Relaxed structures: P63mc ZnO(0001)B on P63/mmc WSe2(0001)

4 cells of ZnO(0001)B on 4 of WSe2(0001), with [2-1-10] along [11-20]; the film is strained by +2.1% and +2.1% in the plane and −2.2% along its normal. The learned potential PET-MAD placed the film on the substrate, for up to three pairs of terminations. DFT then relaxed up to 6 Å on each side of the interface, with the rest of the substrate held and the rest of the film rigid, and the same atoms of each slab alone.

The interface (36 O, 32 Se, 16 W and 36 Zn atoms), relaxed in r2SCAN+rVV10:
120
Lattice="6.5986 0 0 -3.2993 5.7146 0 0 0 60.48" pbc="T T F"
Se 1.656 0.946 6.938
Se 4.955 0.946 6.938
Se 0.006 3.803 6.938
Se 3.306 3.803 6.938
W 0.004 1.898 8.602
W 3.303 1.898 8.602
W -1.646 4.755 8.602
W 1.653 4.755 8.602
Se 1.653 0.945 10.262
Se 4.953 0.945 10.262
Se 0.004 3.803 10.262
Se 3.303 3.803 10.262
Se 0 1.905 13.578
Se 3.299 1.905 13.578
Se -1.65 4.762 13.578
Se 1.65 4.762 13.578
W 1.65 0.952 15.244
W 4.949 0.952 15.244
W 0 3.81 15.244
W 3.299 3.81 15.244
Se 0 1.905 16.911
Se 3.299 1.905 16.911
Se -1.65 4.762 16.911
Se 1.65 4.762 16.911
Se 1.65 0.952 20.12
Se 4.949 0.952 20.12
Se 0 3.81 20.12
Se 3.299 3.81 20.12
W 0 1.905 21.786
W 3.299 1.905 21.786
W -1.65 4.762 21.786
W 1.65 4.762 21.786
Se 1.65 0.952 23.452
Se 4.949 0.952 23.452
Se 0 3.81 23.452
Se 3.299 3.81 23.452
Se -1.643 2.855 26.701
Se 1.664 2.854 26.702
Se -3.288 5.706 26.702
Se 0.011 5.71 26.685
W 0.009 1.901 28.352
W 3.311 1.88 28.366
W -1.621 4.767 28.366
W 1.642 4.768 28.366
Se 1.673 2.86 30.019
Se 4.946 2.86 30.02
Se 3.31 5.695 30.019
Se 0.011 5.71 30.053
Zn 0.012 1.904 32.008
O 1.556 1.013 32.946
O 5.066 1.013 32.945
O 0.012 3.687 32.945
O 3.311 3.809 32.97
Zn 3.311 0 33.302
Zn 1.773 2.922 33.63
Zn 4.849 2.922 33.63
Zn 3.311 5.585 33.63
O 3.31 0 35.349
O -1.64 2.858 35.579
O 1.662 2.858 35.58
O -3.288 5.713 35.579
Zn 1.689 0.936 36.068
Zn 4.931 0.936 36.068
Zn 0.011 3.843 36.068
Zn 3.31 3.81 36.118
O 1.66 0.953 38.058
O 4.959 0.953 38.058
O 0.01 3.81 38.058
O 3.309 3.81 38.058
Zn 0.01 0 38.616
Zn 3.309 0 38.616
Zn -1.639 2.858 38.616
Zn 1.66 2.858 38.616
O 0.011 0.001 40.604
O 3.31 0.001 40.604
O -1.639 2.858 40.604
O 1.661 2.858 40.604
Zn 1.661 0.953 41.159
Zn 4.96 0.953 41.159
Zn 0.011 3.811 41.159
Zn 3.31 3.811 41.159
O 1.66 0.953 43.147
O 4.959 0.953 43.147
O 0.01 3.81 43.147
O 3.309 3.81 43.147
Zn 0.01 0 43.705
Zn 3.309 0 43.705
Zn -1.639 2.858 43.705
Zn 1.66 2.858 43.705
O 0.011 0.001 45.693
O 3.31 0.001 45.693
O -1.639 2.858 45.693
O 1.661 2.858 45.693
Zn 1.661 0.953 46.248
Zn 4.96 0.953 46.248
Zn 0.011 3.811 46.248
Zn 3.31 3.811 46.248
O 1.66 0.953 48.236
O 4.959 0.953 48.236
O 0.01 3.81 48.236
O 3.309 3.81 48.236
Zn 0.01 0 48.794
Zn 3.309 0 48.794
Zn -1.639 2.858 48.794
Zn 1.66 2.858 48.794
O 1.66 2.862 50.74
O 0.011 0.004 50.776
O 3.311 0.006 50.776
O -1.638 2.864 50.777
Zn 4.961 0.958 51.259
Zn 1.66 1.008 51.397
Zn 0.058 3.789 51.403
Zn 3.263 3.786 51.402
O 1.659 0.9 53.332
O -0.044 3.857 53.336
O 3.369 3.853 53.335
O 4.962 0.965 53.355
Zn 3.286 0.001 53.57
Zn -1.636 2.897 53.571
Zn -3.264 5.712 53.573

The strained slab of P63mc ZnO(0001)B alone (36 O and 36 Zn atoms), relaxed in r2SCAN+rVV10:
72
Lattice="6.5986 0 0 -3.2993 5.7146 0 0 0 34.56" pbc="T T F"
Zn -1.637 4.765 6.517
O 1.663 0.837 7.332
O -0.089 3.871 7.332
O 3.414 3.871 7.332
O 4.962 0.955 7.442
Zn 1.662 2.86 7.716
Zn 3.427 0.069 8.068
Zn 6.497 0.069 8.068
Zn 4.962 2.727 8.068
O 1.662 2.859 9.768
O 0.016 0 10.014
O 3.308 0 10.013
O -1.637 2.863 10.014
Zn 1.662 0.991 10.51
Zn 0.044 3.793 10.511
Zn 3.28 3.793 10.51
Zn 4.961 0.954 10.554
O 1.662 0.954 12.495
O 4.961 0.954 12.495
O 0.012 3.811 12.495
O 3.312 3.811 12.495
Zn 0.012 0.002 13.053
Zn 3.312 0.002 13.053
Zn -1.637 2.859 13.053
Zn 1.662 2.859 13.053
O 0.013 0.002 15.041
O 3.312 0.002 15.041
O -1.636 2.859 15.041
O 1.663 2.859 15.041
Zn 1.663 0.954 15.597
Zn 4.962 0.954 15.597
Zn 0.013 3.812 15.597
Zn 3.313 3.812 15.597
O 1.662 0.954 17.584
O 4.961 0.954 17.584
O 0.012 3.811 17.584
O 3.312 3.811 17.584
Zn 0.012 0.002 18.142
Zn 3.312 0.002 18.142
Zn -1.637 2.859 18.142
Zn 1.662 2.859 18.142
O 0.013 0.002 20.13
O 3.312 0.002 20.13
O -1.636 2.859 20.13
O 1.663 2.859 20.13
Zn 1.663 0.954 20.686
Zn 4.962 0.954 20.686
Zn 0.013 3.812 20.686
Zn 3.313 3.812 20.686
O 1.662 0.954 22.674
O 4.961 0.954 22.674
O 0.012 3.811 22.674
O 3.312 3.811 22.674
Zn 0.012 0.002 23.231
Zn 3.312 0.002 23.231
Zn -1.637 2.859 23.231
Zn 1.662 2.859 23.231
O 0.014 0.005 25.213
O 3.314 0.007 25.213
O -1.636 2.865 25.214
O 1.662 2.863 25.177
Zn 4.963 0.959 25.696
Zn 1.663 1.009 25.834
Zn 0.06 3.79 25.84
Zn 3.266 3.787 25.839
O 1.661 0.901 27.769
O 4.964 0.966 27.792
O -0.042 3.858 27.773
O 3.371 3.854 27.772
Zn 3.288 0.002 28.007
Zn -1.633 2.898 28.008
Zn -3.261 5.713 28.011

The interface (36 O, 32 Se, 16 W and 36 Zn atoms), relaxed in r2SCAN+rVV10:
120
Lattice="6.5986 0 0 -3.2993 5.7146 0 0 0 61.44" pbc="T T F"
Se 1.656 0.946 6.868
Se 4.955 0.946 6.868
Se 0.006 3.803 6.868
Se 3.306 3.803 6.868
W 0.004 1.898 8.532
W 3.303 1.898 8.532
W -1.646 4.755 8.532
W 1.653 4.755 8.532
Se 1.653 0.945 10.192
Se 4.953 0.945 10.192
Se 0.004 3.803 10.192
Se 3.303 3.803 10.192
Se 0 1.905 13.508
Se 3.299 1.905 13.508
Se -1.65 4.762 13.508
Se 1.65 4.762 13.508
W 1.65 0.952 15.175
W 4.949 0.952 15.175
W 0 3.81 15.175
W 3.299 3.81 15.175
Se 0 1.905 16.841
Se 3.299 1.905 16.841
Se -1.65 4.762 16.841
Se 1.65 4.762 16.841
Se 1.65 0.952 20.05
Se 4.949 0.952 20.05
Se 0 3.81 20.05
Se 3.299 3.81 20.05
W 0 1.905 21.716
W 3.299 1.905 21.716
W -1.65 4.762 21.716
W 1.65 4.762 21.716
Se 1.65 0.952 23.382
Se 4.949 0.952 23.382
Se 0 3.81 23.382
Se 3.299 3.81 23.382
Se 1.644 2.846 26.599
Se 4.944 2.849 26.595
Se -0.007 5.707 26.599
Se 3.296 5.707 26.599
W -0.01 1.899 28.263
W 3.299 1.899 28.263
W -1.655 4.748 28.263
W 1.644 4.753 28.254
Se 4.944 2.849 29.922
Se 1.645 2.853 29.92
Se -0.001 5.704 29.92
Se 3.29 5.703 29.921
O -0.03 1.932 32.635
O 3.335 1.931 32.634
O -1.647 4.733 32.634
Zn 0.233 0.141 33.117
Zn 3.071 0.141 33.118
Zn 1.653 2.599 33.117
Zn -1.647 2.866 33.102
O 3.316 0.001 35.061
O 6.588 0.001 35.061
O -1.647 2.867 35.128
O 1.653 2.882 35.06
Zn -0.012 1.923 35.648
Zn 3.318 1.923 35.648
Zn -1.647 4.753 35.649
Zn 1.653 4.771 35.651
O 0.002 1.915 37.623
O 3.302 1.915 37.623
O -1.647 4.772 37.623
O 1.652 4.772 37.623
Zn 0.003 0.01 38.178
Zn 3.302 0.01 38.178
Zn -1.647 2.867 38.178
Zn 1.652 2.867 38.178
O 0.002 0.009 40.166
O 3.301 0.009 40.166
O -1.648 2.867 40.166
O 1.651 2.867 40.166
Zn 0.002 1.914 40.724
Zn 3.301 1.914 40.724
Zn -1.648 4.772 40.724
Zn 1.652 4.772 40.724
O 0.002 1.915 42.712
O 3.302 1.915 42.712
O -1.647 4.772 42.712
O 1.652 4.772 42.712
Zn 0.003 0.01 43.267
Zn 3.302 0.01 43.267
Zn -1.647 2.867 43.267
Zn 1.652 2.867 43.267
O 0.002 0.009 45.255
O 3.301 0.009 45.255
O -1.648 2.867 45.255
O 1.651 2.867 45.255
Zn 0.002 1.914 45.813
Zn 3.301 1.914 45.813
Zn -1.648 4.772 45.813
Zn 1.652 4.772 45.813
O 0.002 1.915 47.801
O 3.302 1.915 47.801
O -1.647 4.772 47.801
O 1.652 4.772 47.801
Zn 0.003 0.01 48.357
Zn 3.302 0.01 48.357
Zn -1.647 2.867 48.357
Zn 1.652 2.867 48.357
O -1.647 2.92 50.344
O 1.651 2.871 50.309
O -3.254 5.702 50.344
O -0.039 5.704 50.343
Zn -0.026 1.901 50.826
Zn 3.329 1.902 50.826
Zn 1.651 4.807 50.826
Zn -1.646 4.776 51.147
O 0.047 1.946 52.781
O 3.261 1.95 52.783
O 1.653 4.725 52.784
Zn 1.653 2.871 52.992
O -1.644 4.782 53.203
Zn 3.477 0.117 53.608
Zn 6.429 0.113 53.607
Zn 4.955 2.675 53.602
O 4.954 0.97 54.606

The strained slab of P63mc ZnO(0001)B alone (36 O and 36 Zn atoms), relaxed in r2SCAN+rVV10:
72
Lattice="6.5986 0 0 -3.2993 5.7146 0 0 0 35.84" pbc="T T F"
O -0.028 1.934 6.927
O 3.33 1.934 6.925
O -1.649 4.741 6.926
Zn 0.256 0.16 7.439
Zn 3.045 0.16 7.438
Zn 1.651 2.575 7.437
Zn -1.649 2.87 7.37
O 3.314 0.004 9.38
O 6.589 0.005 9.382
O -1.648 2.869 9.423
O 1.652 2.882 9.38
Zn -0.019 1.929 9.962
Zn 3.323 1.929 9.962
Zn -1.647 4.749 9.962
Zn 1.652 4.773 9.964
O 0.002 1.916 11.938
O 3.301 1.916 11.938
O -1.648 4.773 11.938
O 1.652 4.773 11.938
Zn 0.002 0.011 12.494
Zn 3.302 0.011 12.494
Zn -1.647 2.868 12.494
Zn 1.652 2.868 12.494
O 0.001 0.01 14.482
O 3.301 0.01 14.482
O -1.648 2.868 14.482
O 1.651 2.868 14.482
Zn 0.001 1.915 15.04
Zn 3.301 1.915 15.04
Zn -1.648 4.773 15.04
Zn 1.651 4.773 15.04
O 0.002 1.916 17.027
O 3.301 1.916 17.027
O -1.648 4.773 17.027
O 1.652 4.773 17.027
Zn 0.002 0.011 17.583
Zn 3.302 0.011 17.583
Zn -1.647 2.868 17.583
Zn 1.652 2.868 17.583
O 0.001 0.01 19.571
O 3.301 0.01 19.571
O -1.648 2.868 19.571
O 1.651 2.868 19.571
Zn 0.001 1.915 20.129
Zn 3.301 1.915 20.129
Zn -1.648 4.773 20.129
Zn 1.651 4.773 20.129
O 0.002 1.916 22.117
O 3.301 1.916 22.117
O -1.648 4.773 22.117
O 1.652 4.773 22.117
Zn 0.002 0.011 22.672
Zn 3.302 0.011 22.672
Zn -1.647 2.868 22.672
Zn 1.652 2.868 22.672
O 1.651 2.872 24.625
O -1.648 2.921 24.66
O -3.254 5.703 24.659
O -0.04 5.705 24.658
Zn -0.026 1.902 25.142
Zn 3.328 1.902 25.142
Zn 1.651 4.808 25.142
Zn -1.646 4.777 25.463
O 0.046 1.947 27.097
O 3.261 1.951 27.099
O 1.652 4.726 27.099
Zn 1.652 2.872 27.308
O -1.644 4.783 27.519
Zn 3.477 0.118 27.924
Zn 6.429 0.114 27.923
Zn 4.954 2.676 27.918
O 4.954 0.971 28.922
